Relaxed structures from a DFT study of a vacancy of Si in SiGe (F-43m); an ordered alloy

They can include metastable forms, forms that only their symmetry keeps from distorting, and reference structures, such as a clean host or a free molecule. Many lattices were held, and may come from another functional. Learned potentials proposed many of the starting structures, and made any amorphous part.

A supercell with the defect (108 Ge and 107 Si atoms, charge -2, net moment 2 μB), relaxed in HSE06:
215
Lattice="-0.0001 0 -16.6403 16.6402 0 0.0001 0 -16.6402 0" pbc="T T T"
Si 1.385 -15.27 -15.271
Si 6.93 -15.259 -15.257
Si 12.483 -15.256 -15.258
Si 4.158 -12.482 -15.254
Si 9.707 -12.481 -15.256
Si 15.258 -12.479 -15.259
Si 1.395 -9.7 -15.26
Si 6.932 -9.705 -15.255
Si 12.486 -9.703 -15.257
Si 4.161 -6.935 -15.265
Si 9.708 -6.932 -15.255
Si 15.27 -6.921 -15.273
Si 1.388 -4.161 -15.278
Si 6.926 -4.169 -15.26
Si 12.497 -4.158 -15.271
Si 4.148 -1.403 -15.273
Si 9.705 -1.391 -15.259
Si 15.261 -1.394 -15.268
Ge 0.003 -13.873 -13.875
Ge 5.544 -13.871 -13.867
Ge 11.095 -13.868 -13.869
Ge 2.771 -11.092 -13.868
Ge 8.319 -11.092 -13.868
Ge 13.871 -11.092 -13.868
Ge 0.003 -8.315 -13.875
Ge 5.543 -8.316 -13.868
Ge 11.097 -8.318 -13.867
Ge 2.772 -5.545 -13.879
Ge 8.319 -5.545 -13.868
Ge 13.876 -5.547 -13.876
Ge 0.007 -2.78 -13.877
Ge 5.542 -2.777 -13.875
Ge 11.1 -2.776 -13.875
Ge 2.774 -0.009 -13.876
Ge 8.318 -0.004 -13.868
Ge 13.872 -0.005 -13.876
Si 4.155 -15.259 -12.481
Si 9.706 -15.255 -12.481
Si 15.256 -15.256 -12.484
Si 1.388 -12.481 -12.481
Si 6.931 -12.481 -12.48
Si 12.482 -12.479 -12.481
Si 4.158 -9.705 -12.479
Si 9.707 -9.704 -12.48
Si 15.258 -9.7 -12.482
Si 1.388 -6.928 -12.483
Si 6.932 -6.931 -12.479
Si 12.486 -6.929 -12.481
Si 4.155 -4.161 -12.483
Si 9.707 -4.161 -12.481
Si 15.258 -4.159 -12.482
Si 1.386 -1.391 -12.483
Si 6.927 -1.391 -12.482
Si 12.483 -1.389 -12.484
Ge 2.771 -13.869 -11.092
Ge 8.318 -13.869 -11.092
Ge 13.869 -13.867 -11.094
Ge 0.003 -11.086 -11.089
Ge 5.544 -11.093 -11.09
Ge 11.095 -11.091 -11.092
Ge 2.773 -8.315 -11.09
Ge 8.319 -8.318 -11.09
Ge 13.874 -8.314 -11.089
Ge 0.004 -5.543 -11.088
Ge 5.542 -5.546 -11.09
Ge 11.096 -5.544 -11.092
Ge 2.769 -2.778 -11.088
Ge 8.312 -2.776 -11.089
Ge 13.869 -2.773 -11.093
Ge 0 -0.002 -11.094
Ge 5.541 -0.007 -11.089
Ge 11.093 -0.002 -11.094
Si 1.387 -15.257 -9.703
Si 6.928 -15.256 -9.704
Si 12.481 -15.255 -9.706
Si 4.156 -12.48 -9.702
Si 9.706 -12.479 -9.705
Si 15.256 -12.476 -9.705
Si 1.385 -9.691 -9.692
Si 6.93 -9.703 -9.701
Si 12.483 -9.701 -9.704
Si 4.153 -6.926 -9.696
Si 9.706 -6.929 -9.702
Si 15.259 -6.926 -9.694
Si 1.384 -4.158 -9.69
Si 6.917 -4.158 -9.691
Si 12.484 -4.16 -9.703
Si 4.153 -1.392 -9.694
Si 9.703 -1.389 -9.705
Si 15.258 -1.391 -9.703
Ge 0 -13.866 -8.319
Ge 5.541 -13.871 -8.314
Ge 11.093 -13.867 -8.318
Ge 2.774 -11.086 -8.312
Ge 8.319 -11.092 -8.316
Ge 13.872 -11.085 -8.315
Ge 0.014 -8.288 -8.287
Ge 5.542 -8.316 -8.312
Ge 11.098 -8.314 -8.313
Ge 2.771 -5.544 -8.296
Ge 8.312 -5.547 -8.312
Ge 13.879 -5.533 -8.308
Ge 5.513 -2.788 -8.286
Ge 11.093 -2.773 -8.319
Ge 16.636 -2.769 -8.302
Ge 2.759 -0.012 -8.308
Ge 8.312 -0.005 -8.315
Ge 13.868 -0.001 -8.319
Si 4.153 -15.265 -6.928
Si 9.703 -15.256 -6.931
Si 15.257 -15.256 -6.93
Si 1.386 -12.478 -6.93
Si 6.928 -12.479 -6.929
Si 12.482 -12.476 -6.931
Si 4.149 -9.69 -6.918
Si 9.705 -9.701 -6.929
Si 15.26 -9.694 -6.926
Si 1.372 -6.874 -6.866
Si 6.916 -6.922 -6.918
Si 12.492 -6.926 -6.928
Si 9.705 -4.159 -6.93
Si 15.285 -4.178 -6.9
Si 4.098 -4.144 -6.864
Si 1.406 -1.418 -6.899
Si 6.92 -1.393 -6.926
Si 12.483 -1.391 -6.93
Ge 13.883 -2.767 -5.55
Ge 16.633 -0.016 -5.551
Ge 2.769 -13.872 -5.542
Ge 8.312 -13.872 -5.544
Ge 13.868 -13.867 -5.547
Ge 0.007 -11.085 -5.54
Ge 5.543 -11.086 -5.543
Ge 11.098 -11.086 -5.544
Ge 2.788 -8.282 -5.521
Ge 8.313 -8.316 -5.543
Ge 13.898 -8.289 -5.533
Ge 5.508 -5.561 -5.521
Ge 11.098 -5.543 -5.542
Ge 8.311 -2.78 -5.54
Ge 5.515 -0.032 -5.532
Ge 11.093 -0.002 -5.547
Ge 0.127 -5.37 -5.414
Ge 2.59 -2.903 -5.409
Si 1.385 -15.27 -4.162
Si 6.918 -15.268 -4.161
Si 12.484 -15.257 -4.16
Si 4.155 -12.478 -4.159
Si 9.707 -12.481 -4.158
Si 15.257 -12.478 -4.16
Si 1.388 -9.684 -4.159
Si 6.928 -9.702 -4.151
Si 12.494 -9.692 -4.161
Si 9.704 -6.929 -4.159
Si 15.316 -6.876 -4.173
Si 6.911 -4.162 -4.158
Si 12.497 -4.158 -4.162
Si 4.101 -1.45 -4.174
Si 9.705 -1.391 -4.16
Si 4.101 -6.875 -4.073
Si 15.287 -1.419 -4.137
Ge 2.554 -5.329 -3
Ge 0.146 -2.917 -2.98
Ge 0.004 -13.872 -2.777
Ge 5.542 -13.87 -2.773
Ge 11.095 -13.869 -2.776
Ge 2.772 -11.082 -2.774
Ge 8.32 -11.093 -2.775
Ge 13.875 -11.086 -2.772
Ge 0.025 -8.282 -2.76
Ge 5.532 -8.306 -2.787
Ge 11.097 -8.315 -2.773
Ge 8.309 -5.545 -2.774
Ge 13.89 -5.543 -2.774
Ge 5.508 -2.798 -2.76
Ge 11.099 -2.778 -2.777
Ge 2.771 -0.023 -2.774
Ge 8.312 -0.009 -2.773
Ge 13.879 -0.011 -2.788
Si 4.097 -4.247 -1.45
Si 15.326 -4.14 -1.455
Si 1.367 -1.457 -1.454
Si 4.153 -15.263 -1.393
Si 9.707 -15.259 -1.391
Si 15.258 -15.266 -1.393
Si 1.388 -12.478 -1.391
Si 6.932 -12.482 -1.388
Si 12.486 -12.48 -1.391
Si 4.162 -9.696 -1.385
Si 9.708 -9.705 -1.388
Si 15.269 -9.69 -1.397
Si 1.473 -6.872 -1.45
Si 6.923 -6.935 -1.385
Si 12.49 -6.926 -1.393
Si 9.704 -4.161 -1.391
Si 6.916 -1.402 -1.398
Si 12.493 -1.391 -1.394
Ge 2.773 -13.87 -0.004
Ge 8.32 -13.87 -0.002
Ge 13.874 -13.872 -0.005
Ge 0.004 -11.087 -0.003
Ge 5.544 -11.092 -0.003
Ge 11.097 -11.093 -0.002
Ge 2.76 -8.304 -0.017
Ge 8.319 -8.316 -0.003
Ge 13.874 -8.316 -0.004
Ge 0.025 -5.558 -0.043
Ge 5.53 -5.533 -0.018
Ge 11.097 -5.546 -0.004
Ge 2.785 -2.798 -0.043
Ge 8.312 -2.777 -0.003
Ge 13.903 -2.788 -0.036
Ge 0.015 -0.035 -0.035
Ge 5.542 -0.008 -0.004
Ge 11.099 -0.007 -0.006

A supercell with the defect (108 Ge and 107 Si atoms, charge -2), relaxed in HSE06:
215
Lattice="-0.0001 0 -16.6403 16.6402 0 0.0001 0 -16.6402 0" pbc="T T T"
Ge 0.028 -5.473 -16.638
Ge 13.871 -2.766 -16.619
Ge 5.517 -0.02 -16.632
Si 1.338 -15.403 -15.357
Si 6.921 -15.263 -15.268
Si 12.485 -15.255 -15.253
Si 4.134 -12.527 -15.28
Si 9.706 -12.476 -15.258
Si 15.264 -12.508 -15.262
Si 1.387 -9.708 -15.265
Si 6.917 -9.718 -15.262
Si 12.496 -9.703 -15.26
Si 4.155 -6.91 -15.259
Si 9.704 -6.944 -15.255
Si 15.276 -6.898 -15.271
Si 12.476 -4.163 -15.256
Si 1.452 -4.048 -15.32
Si 4.152 -1.447 -15.261
Si 9.705 -1.388 -15.257
Si 6.932 -4.162 -15.25
Si 15.251 -1.359 -15.248
Ge 0.019 -13.939 -13.923
Ge 5.539 -13.877 -13.875
Ge 11.093 -13.865 -13.872
Ge 2.768 -11.116 -13.888
Ge 8.315 -11.092 -13.871
Ge 13.881 -11.103 -13.878
Ge 0.006 -8.307 -13.881
Ge 5.535 -8.317 -13.879
Ge 11.099 -8.325 -13.869
Ge 8.321 -5.552 -13.87
Ge 2.76 -5.504 -13.895
Ge 13.872 -5.542 -13.869
Ge 5.557 -2.774 -13.857
Ge 11.092 -2.775 -13.867
Ge 16.638 -2.776 -13.885
Ge 2.781 -0.02 -13.895
Ge 8.313 -0.001 -13.872
Ge 13.857 -0.003 -13.856
Si 4.146 -15.263 -12.492
Si 9.704 -15.255 -12.486
Si 15.254 -15.257 -12.486
Si 1.379 -12.513 -12.513
Si 6.927 -12.485 -12.487
Si 12.484 -12.478 -12.485
Si 4.152 -9.718 -12.497
Si 9.707 -9.708 -12.482
Si 15.261 -9.702 -12.494
Si 1.394 -6.918 -12.496
Si 6.929 -6.939 -12.485
Si 12.486 -6.933 -12.482
Si 4.164 -4.162 -12.482
Si 9.706 -4.163 -12.48
Si 15.264 -4.158 -12.484
Si 1.386 -1.39 -12.495
Si 6.939 -1.39 -12.474
Si 12.474 -1.388 -12.474
Ge 2.773 -13.868 -11.1
Ge 8.316 -13.869 -11.097
Ge 13.872 -13.863 -11.096
Ge 0.005 -11.098 -11.113
Ge 5.543 -11.093 -11.099
Ge 11.095 -11.094 -11.094
Ge 2.77 -8.324 -11.107
Ge 8.32 -8.319 -11.094
Ge 13.873 -8.322 -11.095
Ge 0.001 -5.55 -11.094
Ge 5.544 -5.552 -11.093
Ge 11.099 -5.545 -11.092
Ge 2.771 -2.773 -11.099
Ge 8.324 -2.774 -11.089
Ge 13.872 -2.775 -11.095
Ge 0.005 -0.003 -11.101
Ge 5.542 -0.001 -11.099
Ge 11.089 0 -11.093
Si 1.386 -15.253 -9.709
Si 6.927 -15.255 -9.709
Si 12.481 -15.252 -9.711
Si 4.156 -12.477 -9.708
Si 9.706 -12.483 -9.708
Si 15.257 -12.469 -9.712
Si 1.386 -9.707 -9.706
Si 6.932 -9.708 -9.707
Si 12.483 -9.705 -9.706
Si 4.158 -6.945 -9.709
Si 9.709 -6.931 -9.705
Si 15.26 -6.937 -9.701
Si 1.388 -4.161 -9.708
Si 6.933 -4.163 -9.707
Si 12.488 -4.159 -9.702
Si 4.157 -1.388 -9.708
Si 9.71 -1.387 -9.703
Si 15.258 -1.385 -9.708
Ge 13.868 -16.636 -8.323
Ge 0.001 -13.857 -8.325
Ge 5.542 -13.866 -8.32
Ge 11.095 -13.867 -8.318
Ge 2.771 -11.095 -8.309
Ge 8.32 -11.095 -8.319
Ge 13.872 -11.086 -8.314
Ge 0.007 -8.311 -8.299
Ge 5.545 -8.326 -8.313
Ge 11.098 -8.317 -8.316
Ge 2.774 -5.552 -8.322
Ge 8.321 -5.545 -8.314
Ge 13.877 -5.545 -8.312
Ge 0.007 -2.77 -8.317
Ge 5.547 -2.775 -8.322
Ge 11.097 -2.771 -8.316
Ge 2.772 0 -8.319
Ge 8.32 0 -8.324
Si 4.161 -15.255 -6.929
Si 9.702 -15.252 -6.932
Si 15.257 -15.245 -6.942
Si 1.391 -12.496 -6.917
Si 6.928 -12.478 -6.929
Si 12.484 -12.478 -6.93
Si 4.154 -9.703 -6.918
Si 9.708 -9.705 -6.93
Si 15.263 -9.706 -6.916
Si 1.385 -6.902 -6.901
Si 6.932 -6.933 -6.927
Si 12.488 -6.932 -6.926
Si 4.158 -4.163 -6.938
Si 9.712 -4.158 -6.926
Si 15.262 -4.151 -6.92
Si 1.388 -1.384 -6.923
Si 6.939 -1.388 -6.94
Si 12.482 -1.382 -6.932
Ge 5.558 -0.003 -5.556
Ge 11.091 -16.637 -5.546
Ge 16.634 -16.623 -5.549
Ge 2.758 -13.908 -5.517
Ge 8.318 -13.864 -5.542
Ge 13.869 -13.867 -5.544
Ge 0.005 -11.105 -5.531
Ge 5.536 -11.103 -5.533
Ge 11.1 -11.085 -5.541
Ge 2.772 -8.304 -5.528
Ge 8.319 -8.322 -5.539
Ge 13.885 -8.302 -5.53
Ge 0.027 -5.476 -5.489
Ge 5.546 -5.543 -5.542
Ge 11.102 -5.545 -5.536
Ge 2.795 -2.767 -5.543
Ge 8.319 -2.774 -5.543
Ge 13.868 -2.761 -5.545
Si 6.928 -15.257 -4.159
Si 12.471 -15.245 -4.157
Si 9.702 -12.47 -4.157
Si 6.92 -9.702 -4.152
Si 12.498 -9.705 -4.151
Si 9.713 -6.937 -4.153
Si 12.494 -4.15 -4.152
Si 4.166 -1.36 -4.163
Si 9.706 -1.385 -4.156
Si 15.251 -1.374 -4.162
Si 1.428 -15.355 -4.1
Si 4.151 -12.508 -4.15
Si 15.273 -12.512 -4.141
Si 1.388 -9.706 -4.148
Si 4.143 -6.898 -4.137
Si 15.272 -6.898 -4.143
Si 6.931 -4.158 -4.15
Si 1.374 -4.024 -4.067
Ge 13.865 -16.623 -2.779
Ge 0.009 -13.937 -2.764
Ge 5.491 -13.939 -2.755
Ge 11.088 -13.858 -2.772
Ge 2.766 -11.111 -2.765
Ge 8.3 -11.099 -2.768
Ge 13.883 -11.105 -2.77
Ge 0.012 -8.303 -2.762
Ge 5.533 -8.307 -2.767
Ge 11.115 -8.311 -2.766
Ge 8.319 -5.55 -2.771
Ge 5.53 -2.776 -2.775
Ge 11.096 -2.769 -2.767
Ge 8.314 -0.003 -2.769
Ge 2.776 -5.472 -2.745
Ge 13.926 -5.475 -2.747
Ge 2.588 -0.334 -2.666
Ge 0.139 -2.428 -2.635
Si 4.056 -15.404 -1.435
Si 9.705 -15.253 -1.386
Si 1.383 -12.522 -1.39
Si 6.901 -12.513 -1.395
Si 12.497 -12.495 -1.382
Si 4.149 -9.708 -1.386
Si 9.708 -9.707 -1.387
Si 15.266 -9.706 -1.385
Si 1.39 -6.892 -1.383
Si 6.917 -6.918 -1.379
Si 12.513 -6.901 -1.389
Si 9.706 -4.16 -1.385
Si 15.348 -4.023 -1.399
Si 6.919 -1.389 -1.387
Si 12.491 -1.384 -1.385
Si 15.314 -15.355 -1.345
Si 4.094 -4.047 -1.322
Ge 2.612 -2.469 -0.161
Ge 0.108 -0.331 -0.184
Ge 2.75 -13.953 -0.023
Ge 8.313 -13.867 -0.001
Ge 13.897 -13.908 -0.016
Ge 0.008 -11.111 -0.008
Ge 5.526 -11.116 -0.006
Ge 11.105 -11.094 -0.002
Ge 2.769 -8.303 -0.005
Ge 8.307 -8.324 -0.002
Ge 13.885 -8.304 -0.002
Ge 11.092 -5.552 0.001
Ge 5.517 -5.503 -0.013
Ge 8.314 -2.773 -0.002
Ge 11.096 0 -0.001
